Relaxed point defects in SbN9 (P-1)

Each is one defect in a periodic cell, named by the atoms that it adds and removes. Nearby atoms may have rearranged, and its site needn't be the most stable one. Unless it was free, the lattice is the bulk crystal's, which may come from another functional.

One Sb vacancy (N72Sb7, charge -3), loosely relaxed in r2SCAN+rVV10:
79
Lattice="4.5097 6.3147 -6.339 3.0279 -7.3066 -6.3977 -8.565 6.342 -6.2324" pbc="T T T"
N 0.763 3.216 -16.335
N -2.538 3.628 -16.063
N -0.321 6.787 -14.833
N 2.176 1.231 -14.649
N -0.701 5.791 -14.388
N -4.171 4.731 -13.84
Sb -0.481 2.739 -13.712
N 1.763 1.655 -13.596
N -3.309 4.049 -13.472
N -2.491 3.284 -13.031
N 5.362 1.351 -12.51
N -0.555 8.245 -12.367
N -0.955 1.213 -12.332
N 6.043 0.432 -12.073
N 0.238 7.471 -11.882
N -0.1 0.512 -11.84
N 6.671 -0.428 -11.651
Sb 2.98 2.154 -11.587
N 1.136 3.305 -11.635
N -4.711 9.964 -11.643
N 1.048 6.767 -11.45
Sb -2.624 8.962 -11.401
N 0.671 -0.166 -11.314
N 3.609 -1.071 -10.806
N -2.435 5.808 -10.806
N -3.094 -0.943 -10.737
N -0.146 -2.987 -10.636
N 0.682 3.76 -10.599
N -5.171 10.464 -10.637
N 3.183 -2.08 -10.453
N -5.953 3.628 -10.536
N -3.416 -1.992 -10.398
N -2.76 4.825 -10.29
N 2.753 -3.153 -10.072
N 3.627 3.639 -9.988
N -3.036 3.742 -9.835
N -0.61 -2.566 -9.673
N 0.212 4.208 -9.653
N -6.063 3.839 -9.373
N 5.377 1.03 -9.308
N -0.528 8.141 -9.286
N -0.999 1.322 -9.171
N -4.441 1.476 -9.041
N 2.057 1.631 -9.009
N -3.848 8.484 -8.872
N 2.301 7.413 -8.676
N 1.699 0.542 -8.601
N -4.201 7.386 -8.49
N 4.08 -5.179 -8.393
N 4.913 1.5 -8.371
N -1.558 1.783 -8.281
N 1.955 6.378 -8.307
N 1.338 -0.484 -8.229
N -4.553 6.348 -8.138
Sb -4.165 3.336 -8.041
Sb 1.829 -3.608 -7.567
N -2.016 -1.016 -7.472
Sb 2.626 3.131 -7.485
N -1.325 5.725 -7.54
N 3.54 -4.813 -7.369
N -2.177 2.281 -7.352
N 4.457 1.989 -7.348
N -0.67 4.908 -7.07
N -1.369 -1.853 -7.029
N -7.356 4.834 -7.018
N -0.651 -2.738 -6.59
N 0.035 4.032 -6.594
N -6.539 4.098 -6.503
N 1.652 1.809 -6.102
N 2.366 0.962 -5.583
N 2.762 -2.884 -5.45
N -2.727 3.899 -5.288
Sb -0.996 2.68 -5.238
N 3.013 0.169 -5.064
N -0.183 -0.536 -4.386
N -0.529 -1.575 -4.03
N 1.604 1.75 -2.932
N -1.863 2.196 -2.73
N 0.472 -0.809 -1.326

One Sb vacancy (N72Sb7, charge -5), loosely relaxed in r2SCAN+rVV10:
79
Lattice="4.5097 6.3147 -6.339 3.0279 -7.3066 -6.3977 -8.565 6.342 -6.2324" pbc="T T T"
N -1.647 5.928 -17.677
N 0.809 3.181 -16.427
N -2.506 3.561 -15.775
N -0.28 6.852 -14.869
N 2.242 1.232 -14.595
N -0.617 5.842 -14.427
N -3.917 4.848 -13.599
N 1.784 1.616 -13.542
Sb -0.279 2.831 -13.415
N -3.041 4.223 -13.165
N -2.2 3.538 -12.643
N 5.561 1.194 -12.528
N -0.996 1.104 -12.399
N -0.541 8.225 -12.412
N 6.282 0.373 -11.986
N -0.169 0.403 -11.872
N 0.316 7.547 -11.918
N 0.955 3.116 -11.569
Sb 2.844 2.095 -11.517
Sb -2.931 8.952 -11.483
N -4.825 10.01 -11.461
N 1.183 6.923 -11.449
N 0.606 -0.268 -11.336
N 3.686 -1.085 -10.761
N -2.981 -0.994 -10.804
N -2.399 5.884 -10.651
N -0.132 -3.019 -10.602
N -5.882 3.635 -10.567
N 0.228 3.715 -10.619
N -3.341 -2.042 -10.478
N 3.244 -2.097 -10.422
N -5.168 10.444 -10.383
N -2.739 4.892 -10.166
N 2.791 -3.166 -10.074
N 3.452 3.705 -9.973
N -3.034 3.799 -9.749
N -0.544 -2.647 -9.593
N 0.412 3.857 -9.397
N -6.05 3.954 -9.436
N 5.379 1.252 -9.315
N 2.19 1.468 -9.158
N -0.389 8.169 -9.214
N -1.041 1.196 -9.131
N -4.438 1.56 -9.071
N -3.732 8.355 -8.975
N 1.835 0.399 -8.718
N 2.334 7.341 -8.652
N -4.145 7.293 -8.609
N 4.203 -5.179 -8.506
N 1.478 -0.622 -8.323
N 4.942 1.632 -8.307
N -1.557 1.746 -8.264
N 1.902 6.328 -8.308
N -4.566 6.28 -8.211
Sb 2.075 3.341 -8.045
Sb -4.25 3.4 -8.027
N -1.48 5.807 -7.589
Sb 1.953 -3.707 -7.54
N 3.771 -4.773 -7.445
N -2.019 -1.1 -7.434
N -2.131 2.33 -7.36
N 4.414 2.048 -7.306
N -7.47 4.884 -7.089
N -0.797 5.024 -7.103
N -1.345 -1.916 -6.98
N -6.683 4.118 -6.579
N -0.052 4.198 -6.605
N -0.629 -2.784 -6.515
N 1.185 1.868 -6.434
N 1.936 1.048 -5.935
N 2.636 0.27 -5.453
N 2.907 -3.005 -5.442
Sb -0.994 2.683 -5.34
N -2.761 3.922 -5.289
N -0.307 -0.508 -4.419
N -0.688 -1.522 -4.028
N 1.625 1.723 -3.086
N -1.751 2.095 -2.686
N 0.377 -0.721 -1.378

One N vacancy (N71Sb8, charge +1), loosely relaxed in r2SCAN+rVV10:
79
Lattice="4.5097 6.3147 -6.339 3.0279 -7.3066 -6.3977 -8.565 6.342 -6.2324" pbc="T T T"
N 0.728 3.159 -16.31
N -2.642 3.676 -16.002
N -0.476 6.912 -14.844
N 2.102 1.1 -14.658
N -0.794 5.866 -14.498
Sb -0.184 2.737 -13.81
N 1.618 1.568 -13.635
N -3.476 4.408 -13.383
N -2.708 3.577 -12.913
N 5.434 1.339 -12.443
N -1.162 1.458 -12.337
N -0.486 8.243 -12.346
N 6.181 0.493 -11.966
N 0.367 7.451 -11.971
N -0.462 0.589 -11.823
N 1.131 3.259 -11.725
N -5.471 3.325 -11.561
N 1.149 6.712 -11.571
N -4.716 10.07 -11.573
N 6.86 -0.297 -11.488
Sb 2.987 2.132 -11.501
Sb -3.506 2.225 -11.49
N 0.19 -0.214 -11.33
N -5.367 6.602 -11.262
Sb -2.92 8.902 -11.301
N 3.517 -1.049 -10.884
N -3.05 -1.038 -10.742
N 0.655 3.771 -10.719
N -2.268 5.842 -10.671
N -5.203 10.538 -10.551
N 3.156 -2.062 -10.487
N -5.827 3.751 -10.495
N -3.415 -2.067 -10.389
N -2.645 4.808 -10.342
N 2.793 -3.137 -10.026
N 3.547 3.638 -10.016
N -3.018 3.709 -9.96
N -0.658 -2.847 -9.875
N 0.201 4.251 -9.784
N -6.132 4.154 -9.452
N 5.341 1.232 -9.315
N -0.453 7.956 -9.201
N 1.952 1.665 -9.029
N -1.176 1.433 -8.885
N -4.65 1.702 -8.91
N -3.8 8.503 -8.933
N 1.591 0.562 -8.641
N 2.41 7.397 -8.633
N -4.187 7.429 -8.497
N 4.154 -5.12 -8.35
N 1.224 -0.471 -8.303
N 4.877 1.639 -8.348
N 2.048 6.364 -8.294
N -4.575 6.434 -8.078
N -1.711 1.693 -7.946
N -2.109 -1.32 -7.677
N 4.393 -1.16 -7.629
Sb 1.747 -3.604 -7.537
Sb 2.486 3.144 -7.505
Sb -4.539 3.374 -7.546
N -1.32 5.58 -7.465
N -7.889 5.674 -7.428
N 3.667 -4.667 -7.326
N 4.386 2.073 -7.317
N -1.395 -2.063 -7.174
N -0.662 4.737 -7.053
N -7.204 4.853 -7.027
N -0.639 -2.875 -6.657
N 0.045 3.825 -6.635
N -6.499 3.95 -6.572
N 1.693 1.783 -6.043
N 2.474 0.992 -5.537
N -2.591 3.609 -5.401
Sb -0.724 2.605 -5.007
N -0.118 -0.583 -4.401
N -3.15 4.041 -4.402
N -0.537 -1.6 -4.068
N 1.579 1.754 -2.915
N -1.731 2.189 -2.672

One N vacancy (N71Sb8, charge -1), loosely relaxed in r2SCAN+rVV10:
79
Lattice="4.5097 6.3147 -6.339 3.0279 -7.3066 -6.3977 -8.565 6.342 -6.2324" pbc="T T T"
N 0.672 3.236 -16.272
N -2.706 3.676 -16.075
N -0.352 6.802 -14.993
N 2.055 1.157 -14.689
N -0.814 5.816 -14.616
Sb -0.27 2.752 -13.831
N 1.583 1.61 -13.658
N -3.459 4.374 -13.414
N -2.723 3.507 -12.965
N 5.363 1.345 -12.488
N -0.507 8.247 -12.487
N -1.122 1.443 -12.319
N 6.126 0.518 -12.016
N 0.259 7.426 -11.996
N -0.403 0.596 -11.809
N -5.496 3.239 -11.656
N 6.849 -0.246 -11.552
Sb -3.636 2.113 -11.559
N 1.112 3.272 -11.647
N -4.784 10.051 -11.636
Sb 2.969 2.137 -11.515
N 0.972 6.663 -11.513
Sb -2.815 9.061 -11.461
N 0.258 -0.199 -11.307
N -5.396 6.517 -11.312
N 3.44 -0.971 -10.73
N -2.299 5.751 -10.715
N -2.989 -0.984 -10.645
N -5.922 3.669 -10.591
N 0.634 3.692 -10.605
N -5.278 10.53 -10.628
N -2.655 4.704 -10.399
N -3.408 -1.996 -10.303
N 3.061 -1.983 -10.327
N -3.009 3.592 -10.039
N 3.592 3.619 -10.029
N 2.691 -3.068 -9.919
N -0.558 -2.863 -9.807
N -6.279 4.058 -9.565
N 0.172 4.092 -9.634
N 5.442 1.226 -9.314
N -0.519 8.029 -9.25
N -4.394 1.529 -9.071
N 2.069 1.615 -9.062
N -3.909 8.568 -8.894
N 1.685 0.523 -8.675
N 2.374 7.342 -8.622
N -4.256 7.479 -8.464
N 4.125 -5.106 -8.442
N 4.975 1.656 -8.361
N 1.299 -0.496 -8.315
N -1.06 1.444 -8.341
N 1.983 6.322 -8.263
N -4.603 6.45 -8.088
Sb -4.012 3.172 -7.713
Sb 1.707 -3.584 -7.642
N -2.229 -1.289 -7.642
N 4.42 -1.161 -7.622
Sb 2.549 3.146 -7.516
N 3.645 -4.654 -7.414
N -1.571 1.905 -7.435
N 4.479 2.107 -7.339
N -1.148 5.696 -7.336
N -1.499 -2.023 -7.146
N -7.341 4.964 -6.985
N -0.491 4.862 -6.901
N -0.721 -2.817 -6.64
N 0.233 3.982 -6.454
N -6.567 4.193 -6.449
N 1.72 1.719 -6.141
N 2.48 0.923 -5.613
N -2.562 3.585 -5.369
Sb -0.678 2.574 -5.044
N -0.199 -0.578 -4.473
N -3.09 4.027 -4.364
N -0.558 -1.606 -4.104
N 1.502 1.793 -3.042
N -1.742 2.108 -2.686
N 0.536 -0.641 -1.308

One N vacancy (N71Sb8, charge -3), loosely relaxed in r2SCAN+rVV10:
79
Lattice="4.5097 6.3147 -6.339 3.0279 -7.3066 -6.3977 -8.565 6.342 -6.2324" pbc="T T T"
N 0.67 3.171 -16.337
N -2.389 3.354 -15.853
N -0.402 6.838 -14.846
N 2.139 1.229 -14.627
N -0.829 5.803 -14.554
Sb -0.735 2.933 -14.39
N 1.635 1.723 -13.65
N -3.474 4.343 -13.447
N -2.69 3.507 -13.041
N -1.266 1.376 -12.537
N 5.44 1.358 -12.416
N -0.212 8.046 -12.305
N -0.475 0.598 -12.051
N 6.181 0.495 -11.964
N 0.584 7.274 -11.796
N -5.345 3.188 -11.668
N 0.289 -0.14 -11.595
Sb 2.76 2.176 -11.574
N 0.997 3.339 -11.566
N -4.803 9.849 -11.577
N 6.849 -0.32 -11.51
Sb -3.203 2.027 -11.5
Sb -2.924 8.883 -11.367
N 1.302 6.542 -11.281
N -3.018 -1.032 -10.687
N 3.606 -0.96 -10.729
N -2.479 5.695 -10.68
N -5.79 3.634 -10.629
N 0.62 3.782 -10.499
N -3.44 -2.054 -10.367
N 3.167 -1.962 -10.378
N 3.576 3.695 -10.086
N 2.703 -3.011 -9.971
N -2.792 4.861 -10.001
N -0.649 -2.621 -9.803
N -6.199 4.047 -9.631
N 0.211 4.233 -9.523
N -1.174 1.42 -9.374
N 5.406 1.234 -9.338
N -0.482 8.078 -9.217
N 2.07 1.679 -9.039
N -3.744 8.287 -9.033
N -4.497 1.604 -8.85
N 1.643 0.594 -8.713
N -4.216 7.285 -8.538
N 1.22 -0.434 -8.388
N 4.941 1.641 -8.374
N -1.533 1.726 -8.322
N 2.108 6.45 -8.188
N -4.675 6.336 -8.074
N 4.365 -1.191 -7.599
N -2.128 -1.095 -7.601
N 3.591 -4.748 -7.525
N -7.785 5.551 -7.479
Sb 1.851 -3.533 -7.396
N -1.229 5.711 -7.353
N -1.99 2.11 -7.255
N 4.477 2.054 -7.324
Sb -3.908 3.127 -7.32
Sb 2.672 3.256 -7.246
N -1.464 -1.909 -7.132
N -7.105 4.769 -6.981
N -0.557 4.895 -6.9
N -0.752 -2.775 -6.657
N -6.391 3.924 -6.463
N 0.165 4.02 -6.451
N 1.612 1.718 -6.146
N 2.36 0.903 -5.636
N -2.658 3.724 -5.317
N 3.073 0.149 -5.144
Sb -0.701 2.655 -4.988
N -0.148 -0.546 -4.575
N 2.976 4.114 -4.433
N -3.193 4.222 -4.335
N -0.54 -1.558 -4.177
N 1.342 1.724 -3.197
N -1.862 2.298 -2.653
N -2.131 1.18 -2.249
N 0.923 2.148 -2.203

One N vacancy (N71Sb8, charge -2, atomic moments summing to 0.5 μB), loosely relaxed in r2SCAN+rVV10:
79
Lattice="4.5097 6.3147 -6.339 3.0279 -7.3066 -6.3977 -8.565 6.342 -6.2324" pbc="T T T"
N -1.681 6.045 -17.742
N 0.665 3.183 -16.338
N -2.392 3.334 -15.853
N -0.349 6.889 -14.9
N 2.13 1.249 -14.638
N -0.745 5.845 -14.608
Sb -0.732 2.926 -14.42
N 1.626 1.725 -13.652
N -3.542 4.384 -13.457
N -2.755 3.55 -13.042
N -1.384 1.375 -12.599
N 5.444 1.354 -12.416
N -0.21 8.015 -12.317
N -0.601 0.593 -12.093
N 6.197 0.503 -11.965
N 0.606 7.27 -11.796
N -5.371 3.224 -11.664
N 0.158 -0.133 -11.621
Sb -3.356 2.034 -11.622
Sb 2.781 2.191 -11.571
N 1.017 3.348 -11.573
N -4.782 9.841 -11.576
Sb -2.922 8.844 -11.361
N 1.336 6.56 -11.267
N -3.033 -1.039 -10.751
N 3.616 -0.983 -10.723
N -5.818 3.651 -10.617
N 0.643 3.8 -10.507
N -2.488 5.553 -10.514
N -3.449 -2.05 -10.392
N 3.195 -1.991 -10.373
N 3.595 3.688 -10.081
N 2.753 -3.057 -9.974
N -2.773 4.635 -9.949
N -0.636 -2.603 -9.787
N -6.235 4.057 -9.622
N 0.231 4.253 -9.534
N -1.19 1.463 -9.397
N 5.42 1.21 -9.324
N -0.496 8.117 -9.24
N 2.068 1.692 -9.004
N -3.71 8.29 -9.047
N -4.478 1.675 -8.895
N 1.642 0.606 -8.68
N -4.157 7.273 -8.563
N 2.357 7.474 -8.568
N 1.221 -0.426 -8.362
N 4.953 1.624 -8.364
N -1.589 1.798 -8.373
N 2.057 6.437 -8.176
N -4.594 6.307 -8.111
N 4.307 -1.154 -7.626
N -2.041 -1.073 -7.596
N 3.61 -4.73 -7.467
Sb 1.788 -3.555 -7.461
N -7.756 5.522 -7.436
N -1.253 5.741 -7.364
N 4.487 2.043 -7.316
N -2.024 2.16 -7.292
Sb -3.977 3.145 -7.29
Sb 2.695 3.263 -7.258
N -1.399 -1.908 -7.137
N -7.062 4.737 -6.964
N -0.587 4.921 -6.915
N -0.71 -2.8 -6.67
N -6.35 3.88 -6.46
N 0.137 4.043 -6.472
N 1.611 1.755 -6.104
N 2.354 0.927 -5.606
N -2.66 3.732 -5.302
N 3.068 0.165 -5.128
Sb -0.703 2.684 -5.033
N -0.148 -0.535 -4.547
N 2.991 4.093 -4.439
N -3.178 4.233 -4.311
N -0.532 -1.555 -4.163
N 1.436 1.638 -3.064
N -1.85 2.269 -2.641
N 0.993 2.106 -2.109

One interstitial Sb atom (N72Sb9, charge +1), loosely relaxed in r2SCAN+rVV10:
81
Lattice="4.5097 6.3147 -6.339 3.0279 -7.3066 -6.3977 -8.565 6.342 -6.2324" pbc="T T T"
N -1.485 6.018 -17.786
N 0.705 3.197 -16.255
N -2.531 3.702 -16.022
N -3.066 7.208 -15.206
N 2.072 1.229 -14.527
N -0.578 5.916 -14.422
Sb -0.502 2.666 -14.028
N 1.389 1.605 -13.579
N -3.552 4.373 -13.364
N -2.743 3.624 -12.842
N 5.578 1.137 -12.668
N -1.55 1.23 -12.746
N -1.185 0.086 -12.516
N -0.884 -0.989 -12.25
N -0.329 8.311 -12.279
N 6.359 0.378 -12.104
N 0.368 7.415 -11.815
N -4.7 10.16 -11.661
N -5.471 3.265 -11.616
N 0.587 2.985 -11.533
Sb -2.755 9.043 -11.463
Sb -3.581 2.222 -11.398
N 1.01 6.582 -11.357
Sb 1.604 1.108 -11.346
Sb 4.163 2.379 -11.14
N 3.564 -1.007 -10.709
N -2.249 5.861 -10.685
N -5.963 3.733 -10.602
N -5.161 10.599 -10.621
N -3.097 -0.92 -10.452
N 0.302 3.584 -10.506
N 3.231 -2.063 -10.385
N -2.635 4.84 -10.325
N -3.443 -1.984 -10.211
N 3.128 4.086 -10.164
N 2.903 -3.177 -10.029
N -3.024 3.756 -9.92
N -0.426 -2.606 -9.728
N -6.483 4.164 -9.673
N 0.037 4.175 -9.561
N -1.183 1.187 -9.279
N -3.788 8.47 -9.178
N 1.929 1.584 -8.976
N -0.344 8.209 -9.038
N -4.53 1.76 -8.889
N -4.183 7.346 -8.895
N -4.568 6.29 -8.681
N -4.804 0.648 -8.46
N 4.308 -5.141 -8.408
N 1.566 0.535 -8.438
N -1.613 1.643 -8.317
N 2.041 6.355 -8.347
N 4.967 1.466 -8.151
N 1.202 -0.441 -7.959
Sb 1.922 -3.672 -7.723
N 4.236 -1.293 -7.641
N -7.856 5.726 -7.523
N 3.797 -4.697 -7.39
Sb -3.935 3.282 -7.437
Sb 2.558 3.254 -7.449
N -2.066 -1.385 -7.348
N -2.065 2.125 -7.289
N 4.431 2.109 -7.264
N -1.073 5.895 -7.216
N -1.294 -2.152 -6.983
N -7.163 4.957 -7.027
N -0.443 4.987 -6.903
N -0.437 -2.97 -6.68
N 0.22 4.018 -6.571
N -6.41 4.131 -6.528
N 1.695 1.899 -6.034
N 2.403 0.985 -5.626
N -2.55 3.771 -5.311
N 3.053 0.132 -5.228
Sb -0.727 2.59 -5.181
N -0.302 -0.216 -4.453
N -3.008 4.24 -4.283
N -0.833 -1.19 -4.135
N 1.741 1.751 -2.973
N -1.635 2.116 -2.793
N -2.056 1.04 -2.386

One interstitial Sb atom (N72Sb9, charge +5), loosely relaxed in r2SCAN+rVV10:
81
Lattice="4.5097 6.3147 -6.339 3.0279 -7.3066 -6.3977 -8.565 6.342 -6.2324" pbc="T T T"
N 0.633 3.478 -16.382
N -2.549 3.581 -16.011
N -0.468 7.019 -15
N 2.219 1.218 -14.689
N -0.747 5.953 -14.69
Sb -0.161 2.795 -13.87
N -3.957 5.244 -13.849
N 1.77 1.781 -13.687
N -3.297 4.441 -13.367
N -2.595 3.562 -12.869
N -1.108 1.191 -12.577
N 5.351 1.321 -12.473
N -0.564 8.277 -12.48
N 0.159 7.357 -12.08
N -0.502 0.384 -11.998
N 6.048 0.435 -11.979
N 0.986 3.086 -11.66
N -5.503 3.297 -11.703
N 0.822 6.514 -11.688
Sb -2.814 8.799 -11.715
N -4.713 10.111 -11.685
N 6.703 -0.375 -11.502
Sb 2.922 2.074 -11.48
N 0.093 -0.449 -11.382
Sb -3.608 2.315 -11.432
N -5.413 6.499 -11.35
N 3.518 -1.068 -10.653
N 0.541 3.652 -10.657
N -5.986 3.762 -10.683
N -2.319 5.927 -10.704
N -5.179 10.517 -10.615
N -2.732 -0.827 -10.529
N 3.794 4.71 -10.352
N 3.241 -2.132 -10.335
N -3.308 -1.856 -10.279
N -2.759 4.934 -10.337
N 3.426 3.599 -10.005
N 2.939 -3.258 -9.945
N -3.203 3.864 -9.935
N -6.41 4.202 -9.713
N 0.119 4.166 -9.728
N -0.601 -2.802 -9.576
Sb -0.873 -0.722 -9.511
N -1.149 1.36 -9.446
N 5.327 1.293 -9.337
N -0.381 8.013 -9.22
N 2.145 1.385 -8.955
N -4.673 1.831 -9.045
N -3.691 8.575 -8.949
N 1.563 0.41 -8.729
N 2.505 7.253 -8.607
N -4.061 7.465 -8.6
N 0.979 -0.616 -8.488
N -1.607 1.78 -8.407
N 4.231 -5.202 -8.327
N 4.935 1.665 -8.334
N -4.434 6.42 -8.299
N 2.073 6.256 -8.24
Sb -4.402 3.423 -7.656
Sb 1.863 -3.745 -7.565
N -1.851 -0.996 -7.644
N -2.051 2.246 -7.45
N 3.756 -4.742 -7.302
N 4.474 2.074 -7.264
N -1.058 5.662 -7.252
Sb 2.569 3.379 -7.228
N -7.187 4.902 -7.104
N -1.256 -1.827 -7.023
N -0.392 4.823 -6.856
N -6.436 4.015 -6.681
N 0.334 3.907 -6.452
N -0.652 -2.63 -6.439
N 1.692 1.849 -5.925
N 2.444 0.964 -5.501
N -2.686 3.623 -5.157
Sb -0.335 2.45 -4.93
N -0.344 -0.558 -4.31
N -3.149 4.087 -4.208
N 1.617 1.67 -2.907
N -1.57 2.012 -2.669
N 0.668 -0.634 -1.252

One interstitial Sb atom (N72Sb9, charge -1), loosely relaxed in r2SCAN+rVV10:
81
Lattice="4.5097 6.3147 -6.339 3.0279 -7.3066 -6.3977 -8.565 6.342 -6.2324" pbc="T T T"
N 0.694 3.342 -16.172
N -2.675 3.497 -16.062
N -0.931 5.85 -15.138
N 2.434 1.167 -14.429
Sb -0.133 2.855 -13.873
N 1.767 1.906 -13.62
N -3.481 4.469 -13.376
N -2.686 3.723 -12.831
N -0.12 6.762 -12.559
N 0.086 5.634 -12.486
N -0.404 7.945 -12.508
N -1.03 1.468 -12.394
N 5.545 1.551 -12.363
N 6.139 0.522 -12.083
N -0.288 0.6 -11.966
N 6.668 -0.453 -11.793
Sb 3.009 2.054 -11.741
N 0.425 -0.204 -11.551
N -5.338 3.372 -11.559
N -4.554 9.961 -11.557
Sb -3.501 2.24 -11.502
N 1.161 3.203 -11.549
N -5.168 6.578 -11.189
Sb -2.623 8.931 -11.077
N 3.655 -0.933 -10.869
N -3.094 -0.918 -10.755
N -5.154 10.398 -10.59
N 3.237 -1.921 -10.468
N 0.651 3.395 -10.476
N -5.832 3.753 -10.514
N -2.169 5.848 -10.516
N -3.461 -1.911 -10.313
N 3.684 4.723 -10.305
N -2.554 4.798 -10.223
N 2.802 -2.954 -9.989
N 3.61 3.56 -9.971
N -2.935 3.704 -9.894
N -0.697 -2.59 -9.835
N 0.142 3.616 -9.463
N -6.312 4.125 -9.54
Sb 0.344 6.491 -9.524
N 5.443 1.183 -9.431
N -1.204 1.056 -9.281
N -0.868 8.204 -9.25
N -4.45 1.663 -9.124
N 2.184 1.49 -8.952
N -4.951 0.567 -8.931
N -3.766 8.575 -8.9
N 1.669 0.465 -8.55
N -4.064 7.471 -8.473
N 5.046 1.605 -8.444
N 4.201 -5.162 -8.327
N -1.659 1.496 -8.323
N 1.165 -0.514 -8.216
N -4.374 6.436 -8.084
N 1.724 7.049 -8.002
N -1.06 5.641 -7.764
N 4.352 -1.172 -7.687
N -2.084 -1.22 -7.615
Sb 1.874 -3.508 -7.534
Sb 2.768 3.024 -7.518
Sb -3.946 3.063 -7.468
N 4.641 2.048 -7.379
N 3.78 -4.605 -7.327
N -2.12 1.947 -7.288
N -7.618 5.557 -7.281
N -1.341 -1.93 -7.104
N -0.478 4.861 -7.097
N -6.926 4.79 -6.775
N -0.553 -2.702 -6.581
N 0.136 4.068 -6.474
N -6.189 3.961 -6.264
N 1.894 1.716 -6.032
N 2.674 0.951 -5.497
N -2.731 3.638 -5.3
Sb -0.836 2.673 -4.749
N -0.766 -0.487 -4.308
N -3.258 4.201 -4.346
N 1.543 1.625 -2.885
N -2.392 1.374 -2.683
N -1.592 2.411 -2.729

One interstitial Sb atom (N72Sb9, charge -3), loosely relaxed in r2SCAN+rVV10:
81
Lattice="4.5097 6.3147 -6.339 3.0279 -7.3066 -6.3977 -8.565 6.342 -6.2324" pbc="T T T"
N -1.309 6.037 -17.605
N 0.69 3.324 -16.305
N -2.612 3.643 -15.918
N -0.414 6.973 -14.925
N -0.777 5.955 -14.543
N -3.265 8.043 -14.421
N 1.706 1.539 -13.848
Sb -0.069 2.71 -13.763
N -3.957 4.972 -13.66
N -3.217 4.247 -13.153
N -2.439 3.467 -12.636
N -0.392 8.226 -12.482
N -0.975 1.21 -12.447
N 5.72 1.177 -12.394
N -0.278 0.221 -12.335
N 0.365 -0.719 -12.159
N 0.337 7.352 -12.05
N 6.518 0.416 -11.883
N 1.063 3.158 -11.807
Sb -3.005 8.984 -11.765
N -5.3 3.127 -11.583
N 1.019 6.532 -11.613
N -4.723 10.241 -11.577
Sb -3.31 2.041 -11.067
N 0.537 3.578 -10.805
N -2.537 5.88 -10.774
Sb 3.457 1.827 -10.687
N 3.569 -0.963 -10.584
N -2.873 -0.918 -10.582
N -5.863 3.65 -10.639
N -5.174 10.588 -10.505
N 3.126 -1.985 -10.265
N -3.355 -1.944 -10.272
N -2.822 4.871 -10.313
N 2.69 -3.068 -9.961
N 3.459 3.848 -9.886
N -3.093 3.793 -9.812
N 0.122 3.958 -9.79
N -6.358 4.141 -9.721
N -0.758 -3.322 -9.455
N -0.661 7.818 -9.473
Sb -0.59 -0.493 -9.366
N 5.171 1.442 -9.399
N -1.706 1.316 -9.229
N 1.363 0.704 -9.043
N -4.559 1.749 -8.996
N 2.225 1.689 -9.018
N -3.862 8.507 -8.984
N -4.241 7.415 -8.638
N 4.281 -5.18 -8.512
N 2.357 7.362 -8.532
N -1.02 8.325 -8.506
N -4.63 6.37 -8.32
N 1.852 6.379 -8.211
N 0.841 0.209 -7.983
N -1.445 1.638 -8.024
N -1.454 5.503 -7.894
N -1.853 -1.3 -7.663
Sb -4.027 3.349 -7.557
Sb 2.558 3.256 -7.601
Sb 2.034 -3.735 -7.495
N 3.902 -4.731 -7.442
N -2.107 2.437 -7.263
N 4.486 2.362 -7.349
N -0.771 4.901 -7.197
N -1.127 -2.016 -7.032
N -7.262 5.029 -7.04
N -0.399 -2.723 -6.462
N -6.5 4.263 -6.478
N -0.02 4.267 -6.476
N 1.679 2.081 -5.967
N 2.285 1.071 -5.671
N 2.862 0.122 -5.368
Sb -0.904 2.666 -5.406
N -2.824 3.705 -5.192
N -0.381 -0.397 -4.464
N -3.314 3.829 -4.098
N -0.709 -1.415 -4.038
N 1.636 1.688 -3.099
N -1.63 2.076 -2.577
N 0.585 -0.596 -1.349

One interstitial Sb atom (N72Sb9, charge +2, atomic moments summing to 0.6 μB), loosely relaxed in r2SCAN+rVV10:
81
Lattice="4.5097 6.3147 -6.339 3.0279 -7.3066 -6.3977 -8.565 6.342 -6.2324" pbc="T T T"
N 0.634 3.639 -15.917
N -0.542 6.857 -15.001
N -1.03 5.865 -14.662
N 2.122 1.22 -14.507
Sb -0.325 2.808 -13.571
N -3.623 4.057 -13.639
N 1.616 1.671 -13.488
N -2.872 3.25 -13.123
N 5.214 1.194 -12.629
Sb -2.953 6.824 -12.425
N -0.331 7.927 -12.397
N -1.217 1.315 -12.324
N 5.964 0.374 -12.12
N -0.461 0.463 -11.864
N 0.482 7.179 -11.864
N -5.557 3.17 -11.681
N 6.673 -0.368 -11.604
Sb -3.806 1.926 -11.63
Sb 2.878 2.09 -11.551
N 1.024 3.23 -11.573
N -4.892 6.579 -11.463
N -4.429 9.961 -11.543
N 0.233 -0.329 -11.415
N 1.218 6.478 -11.334
Sb -2.535 9.268 -10.894
N 3.32 -1.012 -10.731
N -5.911 3.741 -10.657
N -2.14 5.678 -10.667
N -5.164 10.398 -10.664
N -2.942 -0.728 -10.551
N 0.573 3.69 -10.536
N 2.952 -2.049 -10.409
N -2.607 4.631 -10.38
N 3.819 4.801 -10.176
N -3.408 -1.666 -10.074
N -3.028 3.579 -10.057
N 2.585 -3.156 -10.036
N 5.712 -2.839 -10.041
N -0.696 -2.724 -9.795
N 5.43 1.552 -9.794
N 3.339 3.721 -9.832
N -6.267 4.288 -9.715
N 0.148 4.128 -9.567
N -1.117 1.252 -9.259
N -0.462 8.117 -9.086
N -4.568 1.597 -9.022
N 1.878 1.693 -8.981
N -3.72 8.687 -8.856
N 4.947 1.752 -8.778
N 2.338 7.287 -8.699
N -4.016 7.529 -8.56
N 1.562 0.598 -8.535
N 4.084 -5.269 -8.389
N -1.612 1.662 -8.315
N 2.036 6.247 -8.32
N -4.313 6.458 -8.285
N 1.24 -0.442 -8.18
N 4.258 -1.473 -7.861
Sb 2.627 3.26 -7.759
Sb 1.636 -3.724 -7.655
N 4.45 1.974 -7.674
N 3.5 -4.86 -7.386
N -2.057 -1.084 -7.432
Sb -4.033 3.085 -7.429
N -1.271 5.679 -7.45
N -2.12 2.097 -7.288
N -7.632 5.653 -7.294
N -1.407 -1.901 -6.961
N -0.612 4.855 -6.999
N -6.965 4.862 -6.798
N -0.687 -2.775 -6.484
N 0.105 3.967 -6.55
N -6.25 4.004 -6.291
N 1.928 1.64 -5.983
N 2.791 0.942 -5.623
N -2.774 3.647 -5.358
Sb -0.862 2.627 -5.168
N -3.266 4.129 -4.343
N -0.232 -0.54 -4.222
N 1.611 1.649 -2.911
N -1.873 2.083 -2.77
